Relaxed structures from a DFT study of NiCl adsorbed on Al/Ni-terminated NiAl(110)

They can include metastable forms and reference structures, such as a clean host or a free molecule. Learned potentials proposed many of the starting structures, and made any amorphous part.

A slab (Al32ClNi33), relaxed in rev-vdW-DF2 with the first 32 atoms held:
66
Lattice="9.9787 0 0 -3.3262 9.408 0 0 0 22.5" pbc="T T F"
Ni 0 0 6
Al 2.495 0 6
Ni 4.989 0 6
Al 7.484 0 6
Al -0.832 2.352 6
Ni 1.663 2.352 6
Al 4.158 2.352 6
Ni 6.652 2.352 6
Ni -1.663 4.704 6
Al 0.832 4.704 6
Ni 3.326 4.704 6
Al 5.821 4.704 6
Al -2.495 7.056 6
Ni 0 7.056 6
Al 2.495 7.056 6
Ni 4.989 7.056 6
Al 0.832 1.176 8.037
Ni 3.326 1.176 8.037
Al 5.821 1.176 8.037
Ni 8.316 1.176 8.037
Ni 0 3.528 8.037
Al 2.495 3.528 8.037
Ni 4.989 3.528 8.037
Al 7.484 3.528 8.037
Al -0.832 5.88 8.037
Ni 1.663 5.88 8.037
Al 4.158 5.88 8.037
Ni 6.653 5.88 8.037
Ni -1.663 8.232 8.037
Al 0.832 8.232 8.037
Ni 3.326 8.232 8.037
Al 5.821 8.232 8.037
Al 2.511 0.024 10.024
Ni 5.011 0.001 10.023
Ni 6.659 2.331 10.023
Ni 1.657 2.373 10.023
Al 4.158 2.352 10.039
Al 0.817 4.715 10.048
Ni 3.304 4.703 10.023
Al 5.804 4.68 10.022
Al 4.173 9.397 10.048
Al -0.832 2.352 10.056
Ni 8.309 4.714 10.055
Al -2.495 7.056 10.143
Ni -0.012 7.059 10.055
Al 2.495 7.056 10.056
Ni 5.001 7.053 10.055
Ni -3.32 9.398 10.055
Ni 8.327 1.147 11.974
Ni 3.35 1.209 11.969
Ni 4.967 3.496 11.968
Ni -0.011 3.556 11.974
Ni 6.521 5.693 12.008
Ni 1.633 5.881 11.974
Ni 3.357 8.231 11.974
Ni -1.532 8.417 12.009
Al 0.832 1.233 12.169
Al 5.835 1.167 12.178
Al 2.481 3.538 12.178
Al 7.484 3.471 12.17
Al -0.868 5.906 12.204
Al 4.104 5.861 12.17
Al 5.858 8.206 12.204
Al 0.885 8.251 12.169
Ni 7.482 7.051 13.636
Cl 7.475 7.027 15.694

A slab (Al32ClNi33), relaxed in rev-vdW-DF2 with the first 32 atoms held:
66
Lattice="9.9787 0 0 -3.3262 9.408 0 0 0 22.5" pbc="T T F"
Ni 0 0 6
Al 2.495 0 6
Ni 4.989 0 6
Al 7.484 0 6
Al -0.832 2.352 6
Ni 1.663 2.352 6
Al 4.158 2.352 6
Ni 6.652 2.352 6
Ni -1.663 4.704 6
Al 0.832 4.704 6
Ni 3.326 4.704 6
Al 5.821 4.704 6
Al -2.495 7.056 6
Ni 0 7.056 6
Al 2.495 7.056 6
Ni 4.989 7.056 6
Al 0.832 1.176 8.037
Ni 3.326 1.176 8.037
Al 5.821 1.176 8.037
Ni 8.316 1.176 8.037
Ni 0 3.528 8.037
Al 2.495 3.528 8.037
Ni 4.989 3.528 8.037
Al 7.484 3.528 8.037
Al -0.832 5.88 8.037
Ni 1.663 5.88 8.037
Al 4.158 5.88 8.037
Ni 6.653 5.88 8.037
Ni -1.663 8.232 8.037
Al 0.832 8.232 8.037
Ni 3.326 8.232 8.037
Al 5.821 8.232 8.037
Al 2.497 0.002 10.044
Ni 4.986 0.02 10.014
Ni 6.633 2.349 10.014
Al 9.13 2.329 10.018
Ni 1.663 2.363 10.048
Al 4.143 2.363 10.049
Ni 3.316 4.7 10.048
Al 5.82 4.701 10.044
Al 2.511 7.08 10.018
Ni 5.004 7.055 10.018
Ni -3.32 9.395 10.018
Al 4.16 9.407 10.037
Ni -1.643 4.712 10.085
Al -2.486 7.05 10.051
Ni -0.001 7.035 10.086
Al 0.832 4.704 10.152
Ni 8.291 1.14 11.968
Ni 3.313 1.192 11.965
Ni -0.142 3.344 11.993
Ni 4.97 3.535 11.965
Ni 6.658 5.871 11.958
Ni 1.789 6.075 11.993
Ni -1.652 8.23 11.958
Ni 3.352 8.267 11.968
Al 0.827 1.137 12.166
Al 5.807 1.186 12.16
Al 2.471 3.545 12.222
Al 7.428 3.5 12.156
Al 4.193 5.897 12.166
Al 5.835 8.222 12.164
Al 0.839 8.294 12.156
Al -0.837 5.884 12.335
Ni 0.865 4.68 13.616
Cl -0.671 5.766 14.732

A slab (Al32ClNi33), relaxed in rev-vdW-DF2 with the first 32 atoms held:
66
Lattice="9.9787 0 0 -3.3262 9.408 0 0 0 22.5" pbc="T T F"
Ni 0 0 6
Al 2.495 0 6
Ni 4.989 0 6
Al 7.484 0 6
Al -0.832 2.352 6
Ni 1.663 2.352 6
Al 4.158 2.352 6
Ni 6.652 2.352 6
Ni -1.663 4.704 6
Al 0.832 4.704 6
Ni 3.326 4.704 6
Al 5.821 4.704 6
Al -2.495 7.056 6
Ni 0 7.056 6
Al 2.495 7.056 6
Ni 4.989 7.056 6
Al 0.832 1.176 8.037
Ni 3.326 1.176 8.037
Al 5.821 1.176 8.037
Ni 8.316 1.176 8.037
Ni 0 3.528 8.037
Al 2.495 3.528 8.037
Ni 4.989 3.528 8.037
Al 7.484 3.528 8.037
Al -0.832 5.88 8.037
Ni 1.663 5.88 8.037
Al 4.158 5.88 8.037
Ni 6.653 5.88 8.037
Ni -1.663 8.232 8.037
Al 0.832 8.232 8.037
Ni 3.326 8.232 8.037
Al 5.821 8.232 8.037
Ni 0.014 0.017 10.037
Ni 5.01 0.015 10.046
Al -0.815 2.363 10.049
Ni 1.692 2.359 10.033
Ni 6.665 2.351 10.048
Ni -1.663 4.707 10.023
Al 0.828 4.694 10.036
Ni 3.333 4.688 10.044
Ni -0.031 7.046 10.013
Al 2.46 7.013 9.993
Al 7.469 7.058 10.044
Al 2.512 0.01 10.053
Al 7.504 0.014 10.1
Al 4.182 2.351 10.06
Al 5.815 4.7 10.059
Ni 4.963 7.041 10.099
Ni 3.172 8.103 11.874
Ni 3.384 1.186 11.987
Ni 5.012 3.523 11.999
Ni 0.033 3.55 11.978
Ni 1.65 5.833 11.951
Ni 6.648 5.87 11.956
Ni -1.649 8.234 11.956
Ni 8.408 1.293 12.051
Al 0.795 8.214 12.14
Al 5.873 8.261 12.123
Al 5.911 1.135 12.242
Al 0.887 1.193 12.173
Al 2.524 3.529 12.185
Al 7.5 3.552 12.176
Al -0.835 5.882 12.167
Al 4.17 5.888 12.396
Ni 4.264 9.04 13.65
Cl 4.286 7.048 14.619

A slab (Al32ClNi33), relaxed in rev-vdW-DF2 with the first 32 atoms held:
66
Lattice="9.9787 0 0 -3.3262 9.408 0 0 0 22.5" pbc="T T F"
Ni 0 0 6
Al 2.495 0 6
Ni 4.989 0 6
Al 7.484 0 6
Al -0.832 2.352 6
Ni 1.663 2.352 6
Al 4.158 2.352 6
Ni 6.652 2.352 6
Ni -1.663 4.704 6
Al 0.832 4.704 6
Ni 3.326 4.704 6
Al 5.821 4.704 6
Al -2.495 7.056 6
Ni 0 7.056 6
Al 2.495 7.056 6
Ni 4.989 7.056 6
Al 0.832 1.176 8.037
Ni 3.326 1.176 8.037
Al 5.821 1.176 8.037
Ni 8.316 1.176 8.037
Ni 0 3.528 8.037
Al 2.495 3.528 8.037
Ni 4.989 3.528 8.037
Al 7.484 3.528 8.037
Al -0.832 5.88 8.037
Ni 1.663 5.88 8.037
Al 4.158 5.88 8.037
Ni 6.653 5.88 8.037
Ni -1.663 8.232 8.037
Al 0.832 8.232 8.037
Ni 3.326 8.232 8.037
Al 5.821 8.232 8.037
Al -0.816 2.341 10.048
Al 4.175 2.376 10.023
Ni 6.675 2.353 10.023
Ni 3.32 4.725 10.024
Al 5.821 4.704 10.039
Ni 8.322 4.682 10.023
Al 7.467 7.032 10.023
Al 2.48 7.066 10.047
Ni 4.968 7.055 10.023
Al 2.495 0 10.143
Ni 4.978 0.003 10.056
Al 7.485 0 10.056
Ni 1.67 2.341 10.054
Al 0.832 4.704 10.056
Ni -0.006 7.066 10.056
Ni -3.314 9.405 10.054
Ni 8.347 1.174 11.974
Ni 3.458 1.361 12.009
Ni 0.012 3.499 11.974
Ni 5.013 3.56 11.969
Ni 6.63 5.847 11.968
Ni 1.652 5.907 11.973
Ni -1.794 8.046 12.008
Ni 3.297 8.233 11.973
Al 0.871 1.149 12.203
Al 5.875 1.195 12.169
Al 7.498 3.518 12.178
Al 2.496 3.584 12.169
Al -0.831 5.822 12.17
Al 4.145 5.889 12.179
Al 5.769 8.213 12.169
Al 0.798 8.256 12.204
Ni -0.823 9.401 13.636
Cl -0.769 9.348 15.693

A slab (Al32ClNi33), relaxed in rev-vdW-DF2 with the first 32 atoms held:
66
Lattice="9.9787 0 0 -3.3262 9.408 0 0 0 22.5" pbc="T T F"
Ni 0 0 6
Al 2.495 0 6
Ni 4.989 0 6
Al 7.484 0 6
Al -0.832 2.352 6
Ni 1.663 2.352 6
Al 4.158 2.352 6
Ni 6.652 2.352 6
Ni -1.663 4.704 6
Al 0.832 4.704 6
Ni 3.326 4.704 6
Al 5.821 4.704 6
Al -2.495 7.056 6
Ni 0 7.056 6
Al 2.495 7.056 6
Ni 4.989 7.056 6
Al 0.832 1.176 8.037
Ni 3.326 1.176 8.037
Al 5.821 1.176 8.037
Ni 8.316 1.176 8.037
Ni 0 3.528 8.037
Al 2.495 3.528 8.037
Ni 4.989 3.528 8.037
Al 7.484 3.528 8.037
Al -0.832 5.88 8.037
Ni 1.663 5.88 8.037
Al 4.158 5.88 8.037
Ni 6.653 5.88 8.037
Ni -1.663 8.232 8.037
Al 0.832 8.232 8.037
Ni 3.326 8.232 8.037
Al 5.821 8.232 8.037
Al 2.474 0.002 10.044
Ni 1.65 2.358 10.027
Ni 6.639 2.362 10.024
Ni -1.656 4.724 10.022
Al 0.84 4.717 10.033
Ni 3.341 4.694 10.047
Al 2.485 7.044 10.033
Ni -0.009 7.063 10.025
Ni 4.979 7.067 10.026
Al 7.476 7.075 10.044
Ni 1.647 9.395 10.022
Al 7.487 0.029 10.114
Ni 9.954 0.017 10.06
Al 9.12 2.339 10.114
Al 4.147 2.354 10.067
Al 5.816 4.714 10.067
Ni 3.264 1.149 11.975
Ni 4.968 3.544 12.029
Ni 0.056 3.608 11.954
Ni 1.66 5.882 11.976
Ni 6.657 5.947 11.976
Ni 3.269 8.153 11.954
Ni -1.692 8.252 11.981
Al 5.731 1.098 12.074
Al 0.82 1.205 12.149
Al 7.528 3.638 12.073
Al 5.79 8.233 12.149
Ni 8.307 1.182 12.199
Al 2.505 3.53 12.176
Al -0.828 5.922 12.181
Al 4.159 5.87 12.177
Al 0.794 8.215 12.182
Ni 6.437 2.505 13.708
Cl 8.025 1.381 14.608
